Relaxed crystal structures

ZrNbGa6 (P4/mmm), relaxed in r2SCAN:
{"group": "P4/mmm", "cell": {"a": 3.83, "c": 8.944}, "sites": [["Zr", "1a", 0, 0, 0], ["Nb", "1d", 0.5, 0.5, 0.5], ["Ga", "1b", 0, 0, 0.5], ["Ga", "1c", 0.5, 0.5, 0], ["Ga", "4i", 0, 0.5, 0.2556]]}
